Relaxed structures: amorphous Ge11Ga6Te66Se17

A learned potential made each cell by melting and quenching, and DFT then relaxed it at 0 K.

A cell of the glass, with its volume free (6 Ga, 11 Ge, 17 Se and 66 Te atoms), relaxed in r2SCAN+rVV10:
100
Lattice="15.1837 0 0 0 15.1837 0 0 0 15.1837" pbc="T T T"
Te 2.279 1.543 0.237
Te 6.477 3.947 0.31
Te 7.068 8.205 0.521
Se 12.142 9.024 0.471
Te 2.75 4.839 0.62
Te 2.602 13.931 0.558
Te 9.696 0.97 0.701
Te 11.418 3.198 0.736
Te 9.273 11.956 1.008
Te 14.127 2.277 1.114
Te 0.388 6.226 1.197
Ge 5.143 14.117 1.182
Ge 13.552 10.775 1.25
Te 9.435 6.548 1.666
Te 2.302 10.364 1.885
Te 12.107 12.843 2.088
Se 5.985 12.223 2.281
Se 5.707 0.984 2.391
Ge 7.418 5.001 2.526
Ge 8.155 1.087 2.864
Te 15.103 4.117 2.942
Te 11.69 5.36 2.955
Te 15.031 9.624 3.071
Te 5.432 6.38 3.452
Se 3.169 2.595 4.048
Te 9.726 8.893 4.042
Se 8.914 14.384 4.084
Te 3.668 9.683 4.198
Te 14.114 13.085 4.16
Te 8.325 3.267 4.253
Ge 4.721 12.048 4.309
Te 12.228 7.8 4.401
Te 12.529 2.057 4.529
Te 2.927 13.849 4.531
Ga 4.515 0.717 4.628
Te 2.144 6.263 5.065
Ge 3.199 4.063 5.905
Te 10.358 11 5.946
Ge 7.395 14.071 5.926
Te 13.213 14.895 5.941
Ga 6.134 6.498 5.967
Se 6.414 11.908 5.98
Te 8.81 6.389 6.188
Se 6.102 0.793 6.404
Te 14.819 6.518 6.511
Se 5.183 8.539 6.855
Te 12.879 10.448 6.853
Te 12.192 3.119 7.02
Te 1.215 2.805 7.224
Te 5.413 4.285 7.262
Te 9.636 2.245 7.717
Te 9.08 13.808 7.914
Te 15.141 12.533 8.054
Se 2.232 13.831 8.244
Te 12.278 6.623 8.274
Te 8.768 4.759 8.528
Ge 0.417 5.014 8.474
Te 9.204 8.283 8.569
Ga 6.669 8.839 8.664
Se 3.05 2.041 9.171
Te 12.938 9.171 9.372
Se 14.418 0.892 9.578
Se 2.337 5.709 9.62
Ge 1.46 0.275 9.733
Te 7.182 14.05 9.85
Te 7.239 1.786 10.095
Te 13.547 4.925 10.109
Te 3.633 11.252 10.138
Te 5.386 6.919 10.153
Te 6.794 10.93 10.309
Te 9.616 10.354 10.593
Te 11.181 14.702 10.637
Te 3.188 8.659 10.705
Te 14.68 12.049 10.722
Ga 2.418 3.764 11.024
Ga 13.723 14.489 11.312
Te 4.703 1.042 11.382
Te 11.013 2.888 11.618
Te 7.458 6.163 11.948
Se 2.126 14.979 11.951
Se 0.42 3.511 12.25
Te 10.784 5.629 12.325
Se 4.369 3.425 12.382
Te 14.601 7.394 12.359
Te 8.635 1.956 12.587
Te 3.521 12.281 12.888
Te 10.198 13.922 13.087
Te 8.869 9.046 13.2
Se 11.906 11.946 13.179
Ga 0.73 1.357 13.259
Te 3.592 6.31 13.605
Se 13.996 15.167 13.604
Te 7.434 11.803 13.775
Te 13.02 5.795 14.069
Te 0.951 8.935 14.093
Te 4.966 10.342 14.14
Ge 6.18 6.219 14.256
Te 6.667 14.523 14.326
Te 15.122 11.492 14.452
Ge 10.647 10.472 14.561

A cell of the glass, with its volume free (6 Ga, 11 Ge, 17 Se and 66 Te atoms), relaxed in r2SCAN+rVV10:
100
Lattice="15.1004 0 0 0 15.1004 0 0 0 15.1004" pbc="T T T"
Te 12.681 10.494 0.037
Te 0.393 12.967 0.158
Te 5.29 1.741 0.253
Te 14.552 2.241 0.398
Te 5.193 4.896 0.521
Te 3.591 9.6 0.457
Te 9.205 14.627 0.566
Te 14.431 8.411 0.916
Te 9.585 5.861 1.007
Te 13.405 15.006 1.442
Te 5.793 12.445 1.631
Te 8.698 3.27 1.724
Te 13.434 4.122 2.149
Te 1.789 6.766 2.052
Te 2.281 13.867 2.197
Te 8.126 10.828 2.712
Te 9.749 13.278 2.944
Te 2.421 2.8 3.06
Te 11.648 10.282 3.23
Te 6.592 14.589 3.226
Ge 0.65 4.702 3.252
Te 5.08 5.323 3.297
Te 6.226 7.89 3.288
Ge 13.365 8.319 3.304
Se 2.748 10.553 3.462
Te 0.347 14.993 3.857
Te 7.566 3.91 4.085
Ga 2.171 8.332 4.127
Te 13.876 12.618 4.077
Te 4.115 0.16 4.312
Te 12.305 6.218 4.548
Te 9.678 7.195 4.513
Ga 0.738 11.034 4.639
Se 14.97 8.772 5.065
Te 9.417 0.682 5.561
Ga 2.439 3.486 5.595
Se 0.675 5.132 5.585
Se 11.836 14.927 5.632
Te 10.519 9.561 5.689
Ga 5.658 8.193 5.862
Se 3.231 7.662 6.221
Se 4.631 4.011 6.366
Te 5.74 10.686 6.538
Te 9.833 3.064 6.927
Se 1.567 11.53 6.937
Te 5.293 14.615 6.898
Se 1.749 1.538 6.987
Se 13.547 2.954 7.163
Ga 3.405 9.909 7.31
Te 7.132 6.576 7.36
Ge 12.743 0.772 7.67
Se 14.525 14.29 7.816
Te 8.639 12.889 8.041
Te 14.606 8.055 8.251
Ge 3.531 0.718 8.387
Te 12.541 11.258 8.506
Ga 0.422 2.937 8.566
Ge 3.92 4.551 8.564
Ge 15.053 10.602 8.586
Te 7.675 2.504 8.673
Se 9.672 9.392 8.747
Se 1.617 5.03 8.925
Te 11.481 5.931 8.904
Te 5.288 6.642 9.393
Te 7.075 14.649 9.491
Te 11.199 0.514 9.715
Se 2.557 14.082 9.737
Te 3.105 9.242 9.85
Ge 8.73 11.176 10.042
Ge 0.285 14.807 9.976
Te 4.635 2.442 10.055
Ge 12.068 13.187 10.256
Ge 10.618 7.933 10.38
Te 8.578 4.576 10.618
Se 1.166 10.855 10.62
Se 0.072 1.904 10.686
Ge 14.125 7.611 10.789
Te 13.274 5.125 10.921
Te 4.987 12.059 10.996
Te 6.802 9.977 11.396
Se 12.355 8.927 11.68
Te 14.172 13.366 11.811
Te 10.254 12.214 11.888
Te 8.674 7.254 11.953
Te 2.733 4.043 12.37
Te 0.885 7.93 12.606
Te 6.166 14.064 12.554
Te 7.272 3.363 12.795
Te 9.08 1.299 12.873
Te 4.47 8.12 13.361
Te 0.522 5.372 13.56
Te 11.121 5.178 13.772
Se 3.043 2.085 13.901
Te 11.515 2.518 14.011
Te 2.52 11.599 13.95
Te 11.65 14.254 14.351
Te 10.387 8.937 14.521
Te 6.659 7.049 14.731
Te 4.263 14.218 14.704
Te 8.241 10.614 15.04

A cell of the glass, with its volume free (6 Ga, 11 Ge, 17 Se and 66 Te atoms), relaxed in r2SCAN+rVV10:
100
Lattice="15.0275 0 0 0 15.0275 0 0 0 15.0275" pbc="T T T"
Te 14.184 3.514 0.074
Te 12.688 0.978 0.228
Ge 11.406 7.005 0.494
Te 0.807 6.872 0.683
Te 10.751 13.65 0.805
Te 12.604 11.468 1.028
Te 7.703 11.83 1.092
Te 8.872 1.641 1.243
Te 1.577 3.011 1.359
Te 0.316 9.922 1.519
Te 14.956 12.765 1.806
Te 3.133 14.256 1.92
Te 7.676 3.995 2.065
Te 9.881 8.395 2.066
Te 12.698 5.43 2.178
Te 3.723 5.913 2.212
Te 5.861 10.297 2.381
Te 6.702 14.787 2.838
Te 11.28 2.051 2.878
Te 6.211 6.923 3.149
Te 0.925 0.715 3.509
Se 4.067 2.605 3.616
Te 11.206 14.352 3.607
Ge 6.236 3.357 4.211
Te 11.258 7.015 4.232
Te 0.498 5.453 4.259
Te 4.585 13.573 4.423
Te 14.624 9.218 4.487
Te 2.509 9.407 4.467
Te 11.729 11.073 4.576
Te 0.027 13.223 4.633
Te 7.41 9.434 4.694
Te 9.005 11.714 4.835
Te 13.814 2.333 4.926
Te 8.313 0.212 5.037
Te 10.255 4.565 5.21
Te 3.078 5.341 5.334
Ga 4.187 0.977 5.416
Te 6.317 5.61 5.579
Se 6.496 1.845 6.128
Te 12.488 0.274 6.368
Te 14.007 5.617 6.574
Te 3.184 7.89 6.602
Se 2.389 1.447 6.962
Te 1.937 11.702 6.983
Te 14.455 8.356 7.191
Te 12.188 10.836 7.34
Te 10.596 1.955 7.529
Ge 9.699 5.667 7.49
Te 9.355 8.22 7.49
Te 10.152 12.781 7.777
Te 5.774 10.392 8.086
Se 4.766 14.15 8.266
Se 7.959 4.385 8.466
Te 0.567 13.664 8.497
Se 1.585 5.008 8.909
Ge 3.571 1.058 8.969
Te 11.798 5.543 9.079
Te 3.216 10.414 9.11
Se 8.094 0.418 9.195
Se 14.22 2.284 9.491
Se 5.027 2.893 9.513
Ga 11.874 2.832 9.679
Ga 10.633 7.881 9.759
Ge 6.396 14.03 9.963
Ge 3.524 4.596 10.216
Te 4.834 6.802 10.197
Te 7.171 11.509 10.205
Te 11.497 13.527 10.156
Ga 7.231 5.731 10.322
Te 12.534 9.522 10.489
Te 0.066 11.942 10.604
Ge 0.292 4.03 10.658
Se 2.275 0.397 10.817
Ga 9.472 0.08 11.115
Se 8.589 7.706 11.121
Te 10.871 11.331 11.791
Te 10.759 2.209 11.942
Te 13.451 5.274 12.017
Te 1.326 8.322 11.981
Se 2.255 3.978 12.284
Se 7.337 4.452 12.374
Ge 6.108 14.409 12.359
Te 13.201 0.21 12.587
Ga 3.14 1.623 12.668
Te 5.303 10.563 12.731
Se 8.399 13.863 12.909
Se 4.365 12.949 13.024
Te 0.31 13.313 13.043
Ge 8.393 6.369 13.187
Ge 14.514 7.211 13.422
Te 5.61 1.645 13.455
Se 12.522 8.453 13.966
Se 10.246 5.355 14.244
Ge 2.704 7.928 14.198
Te 4.531 5.99 14.426
Te 6.813 7.962 14.543
Te 9.078 9.91 14.51
Te 1.633 0.652 14.627
Te 3.5 10.273 14.982

A cell of the glass, with its volume free (6 Ga, 11 Ge, 17 Se and 66 Te atoms), relaxed in r2SCAN+rVV10:
100
Lattice="15.0668 0 0 0 15.0668 0 0 0 15.0668" pbc="T T T"
Te 0.506 1.425 0.079
Ga 6.172 8.721 0.393
Te 10.306 5.503 0.51
Se 13.327 2.487 1.034
Ge 5.242 1.615 1.272
Se 5.494 10.797 1.279
Te 7.72 0.798 1.454
Te 9.753 11.3 1.595
Te 14.468 6.213 1.682
Te 10.925 7.944 1.777
Te 0.338 8.849 1.771
Ga 3.102 4.684 1.892
Se 5.35 3.81 2.127
Te 6.836 6.938 2.112
Te 13.131 10.483 2.247
Se 3.727 0.152 2.397
Se 1.3 3.307 2.766
Te 2.386 11.723 3.071
Te 2.773 6.965 3.183
Te 0.256 13.579 3.204
Te 11.132 2.65 3.588
Te 12.514 6.515 3.608
Ge 2.746 1.759 3.831
Te 8.327 2.601 3.781
Te 6.652 12.689 3.982
Te 9.685 13.856 3.979
Te 5.232 7.854 4.122
Te 8.893 9.448 4.344
Ge 14.533 11.085 4.571
Te 11.981 0.224 4.806
Te 1.045 0.37 5.263
Te 4.239 3.355 5.303
Ge 8.427 0.534 5.528
Te 3.535 12.342 5.535
Te 13.492 3.758 5.702
Te 14.651 8.115 5.712
Te 6.01 14.743 5.845
Ge 7.683 11.166 5.869
Te 12.312 11.907 5.863
Te 10.533 8.143 6.189
Te 7.433 5.129 6.256
Te 0.81 5.167 6.277
Te 2.165 8.823 6.441
Te 2.175 2.778 7.166
Te 11.607 5.043 7.308
Te 1.482 11.585 7.284
Se 9.13 12.456 7.254
Te 6.086 9.785 7.402
Te 9.607 1.571 7.606
Se 4.614 6.264 7.887
Te 8.721 6.972 7.91
Ge 7.588 3.185 8.034
Te 5.404 1.702 8.144
Te 13.206 11.211 8.369
Te 1.622 14.381 8.532
Ge 2.66 7.4 8.704
Te 5.424 12.008 8.878
Te 14.839 1.598 8.952
Te 0.505 5.936 9.102
Ge 8.01 12.183 9.339
Te 12.572 13.662 9.478
Te 12.51 4.503 9.903
Ga 5.548 5.574 9.996
Se 7.536 4.204 10.173
Te 9.307 10.22 10.436
Te 5.968 0.337 10.553
Te 2.617 9.207 10.598
Te 8.518 14.335 10.708
Te 11.304 2.078 10.758
Se 6.59 7.711 10.837
Te 1.014 2.439 11.208
Te 13.333 8.587 11.239
Te 2.268 13.635 11.169
Se 3.636 5.124 11.34
Se 0.455 11.803 11.488
Se 10 6.24 11.607
Ga 4.822 8.975 11.976
Te 11.653 13.116 11.971
Te 0.327 6.946 12.091
Se 5.809 11.201 12.356
Ge 7.955 6.847 12.677
Ga 8.197 10.695 12.727
Te 14.553 0.67 12.77
Te 13.64 4.873 12.986
Te 10.158 2.474 13.228
Ge 4.393 5.585 13.515
Ge 11.525 6.415 13.481
Te 14.265 12.136 13.661
Te 12.298 8.889 13.799
Se 4.802 1.321 14.022
Te 6.861 4.869 13.97
Te 6.706 14.499 14.048
Se 4.207 7.982 14.106
Se 8.319 8.713 14.195
Te 9.289 12.59 14.254
Te 2.882 13.413 14.356
Ga 5.223 12.271 14.506
Se 2.591 4.571 14.603
Te 1.629 10.997 14.899
Te 11.62 0.973 15.03

A cell of the glass, with its volume free (6 Ga, 11 Ge, 17 Se and 66 Te atoms), relaxed in r2SCAN+rVV10:
100
Lattice="15.0981 0 0 0 15.0981 0 0 0 15.0981" pbc="T T T"
Ga 0.555 7.51 0.043
Te 10.364 10.59 0.244
Ge 14.019 14.344 0.326
Ge 6.633 11.505 0.5
Te 1.465 13.694 0.734
Ge 11.459 1.788 0.757
Te 5.007 14.915 0.866
Te 13.103 12.026 1.241
Se 13.679 8.248 1.436
Te 4.305 10.814 1.576
Ga 12.416 6.15 1.683
Se 13.497 1.013 1.831
Te 3.81 3.98 1.801
Se 14.004 4.392 1.86
Te 6.684 5.345 1.912
Se 2.056 7.159 1.889
Ge 8.902 14.298 2.047
Se 9.796 2.829 2.1
Te 5.66 7.986 2.224
Te 6.978 0.869 2.569
Te 8.146 11.858 2.61
Te 1.671 0.552 2.719
Te 8.524 7.426 2.797
Ge 0.28 7.992 3.205
Ge 12.273 12.674 3.625
Se 11.074 6.443 3.696
Se 4.734 2.633 3.853
Te 1.078 10.347 3.907
Ga 10.532 4.102 4.01
Te 10.604 14.623 4.036
Ge 14.236 4.445 4.199
Se 1.302 3.389 4.301
Ge 6.088 4.543 4.401
Te 11.767 10.228 4.376
Te 4.764 13.332 4.571
Te 2.094 13.932 4.83
Te 4.334 6.353 5.2
Te 14.595 6.764 5.34
Te 6.277 10.404 5.375
Te 12.443 3.041 5.46
Ge 14.121 10.711 5.467
Te 8.327 3.837 5.578
Te 13.901 13.337 5.593
Te 8.266 8.607 5.871
Te 8.15 0.388 6.251
Te 9.398 12.987 6.614
Te 1.633 2.972 6.76
Te 5.577 14.615 6.946
Te 4.187 9.766 7.186
Te 3.079 5.319 7.481
Te 11.087 7.387 7.591
Se 14.399 9.655 7.554
Te 12.227 15.063 8.102
Te 5.437 2.93 8.208
Te 11.766 10.018 8.298
Te 13.808 4.579 8.393
Te 5.437 7.564 8.395
Te 9.278 4.505 8.549
Te 8.833 9.551 8.624
Te 1.352 11.75 8.556
Te 7.573 12.05 8.621
Te 14.907 0.346 9.106
Te 7.169 1.01 9.41
Te 3.722 13.09 9.416
Te 11.291 2.068 9.703
Ge 12.248 6.277 9.679
Te 6.486 4.839 9.933
Se 0.575 4.518 10.166
Te 3.025 0.505 10.333
Se 1.975 8.179 10.661
Se 5.876 8.472 10.747
Se 13.49 7.903 10.81
Te 15.006 11.869 10.885
Te 10.295 5.233 11.057
Te 9.845 0.402 11.267
Te 3.901 4.792 11.322
Te 14.3 1.672 11.434
Ga 0.26 6.562 11.459
Te 7.96 11.31 11.678
Te 10.618 12.099 11.666
Ga 4 7.413 11.777
Ga 1.587 10.215 11.938
Te 5.992 1.43 11.964
Se 3.733 11.232 12.502
Te 11.626 9.86 12.992
Te 13.018 14.779 12.991
Te 2.487 14.86 13.064
Te 8.2 2.686 13.242
Te 1.758 2.327 13.704
Te 7.083 5.132 13.701
Se 0.379 5.702 13.666
Te 11.938 3.385 13.808
Te 6.482 13.589 14.034
Te 4.333 3.627 14.052
Se 4.208 7.599 14.152
Te 7.872 9.586 14.234
Se 1.015 9.829 14.36
Ge 3.457 9.817 14.378
Te 10.9 5.775 14.729
Te 10.234 14.728 14.906

A cell of the glass, with its volume free (6 Ga, 11 Ge, 17 Se and 66 Te atoms), relaxed in r2SCAN+rVV10:
100
Lattice="15.1019 0 0 0 15.1019 0 0 0 15.1019" pbc="T T T"
Se 0.885 9.333 0.178
Ga 11.604 14.165 0.355
Te 13.992 3.212 0.611
Ge 2.753 7.938 0.673
Se 6.669 9.803 0.845
Te 6.306 13.497 0.801
Te 5.104 0.863 0.935
Se 10.266 0.984 1.102
Se 2.788 4.075 1.378
Te 10.01 7.174 1.427
Te 5.732 5.947 1.579
Te 2.13 14.765 1.879
Ga 7.498 7.853 2.051
Se 12.955 9.945 2.216
Se 13.082 13.953 2.281
Ge 0.637 4.124 2.368
Te 3.752 11.031 2.429
Ge 11.454 0.372 3.047
Te 11.361 4.486 3.03
Se 0.167 6.352 3.055
Ge 10.983 8.916 3.1
Te 3.285 8.461 3.214
Se 9.375 10.663 3.288
Te 1.425 12.42 3.281
Te 6.165 13.143 3.558
Te 6.906 4.067 4.108
Te 3.475 2.668 4.24
Ga 13.222 6.016 4.248
Se 0.868 2.66 4.29
Te 7.574 0.315 4.371
Te 12.562 2.293 4.414
Te 7.311 7.609 4.706
Te 9.949 14.082 4.664
Te 4.596 5.062 5.247
Te 11.946 8.005 5.362
Te 0.524 9.997 5.41
Te 8.077 10.14 5.5
Te 13.362 11.64 5.681
Te 3.76 0.077 5.845
Te 10.296 5.169 5.935
Te 8.539 2.957 6.193
Se 3.862 12.463 6.175
Te 13.987 4.718 6.59
Te 1.517 5.78 6.905
Te 12.28 14.523 7.045
Te 1.544 0.759 7.35
Te 5.68 9.516 7.546
Te 1.765 10.933 7.714
Se 7.249 13.231 7.937
Te 7.051 5.999 7.998
Ge 5.227 12.065 8.062
Te 5.353 2.157 8.293
Ge 13.23 11.292 8.302
Te 10.203 0.716 8.376
Ge 11.74 3.03 8.649
Te 10 6.236 8.593
Te 10.746 10.443 8.733
Te 12.953 5.996 8.904
Ge 2.828 2.266 9.067
Te 14.931 9.54 9.285
Te 13.758 13.656 9.281
Te 1.978 4.752 9.38
Te 14.043 1.93 9.591
Te 7.409 8.443 9.682
Te 6.13 4.239 9.996
Te 3.911 8.366 9.978
Se 3.913 12.561 9.993
Ga 7.685 12.819 10.248
Te 10.265 13.164 10.659
Te 8.23 2.068 10.935
Te 10.499 3.898 10.918
Ga 4.712 10.598 11.146
Se 7.12 10.706 11.325
Te 2.513 0.996 11.35
Te 10.992 10.216 11.474
Te 1.855 7.618 11.698
Se 11.434 7.564 11.811
Ge 13.996 2.988 11.933
Te 0.005 11.393 11.881
Te 6.549 14.518 11.915
Te 14.073 5.626 12.226
Te 8.928 7.731 12.483
Te 9.256 15.033 12.612
Se 5.663 7.426 12.909
Te 11.7 2.266 13.041
Ga 1.67 9.814 13.096
Te 1.089 2.462 13.265
Te 13.108 14.605 13.33
Se 5.332 3.514 13.444
Se 3.951 10.789 13.446
Te 8.861 5.201 13.824
Ge 6.322 5.556 14.219
Te 2.282 13.952 14.365
Te 2.267 5.661 14.495
Te 14.907 12.679 14.482
Te 7.191 2.216 14.647
Ge 4.851 8.855 14.695
Te 12.937 5.58 14.758
Te 12.248 10.364 14.903
Te 10.085 12.055 15.076
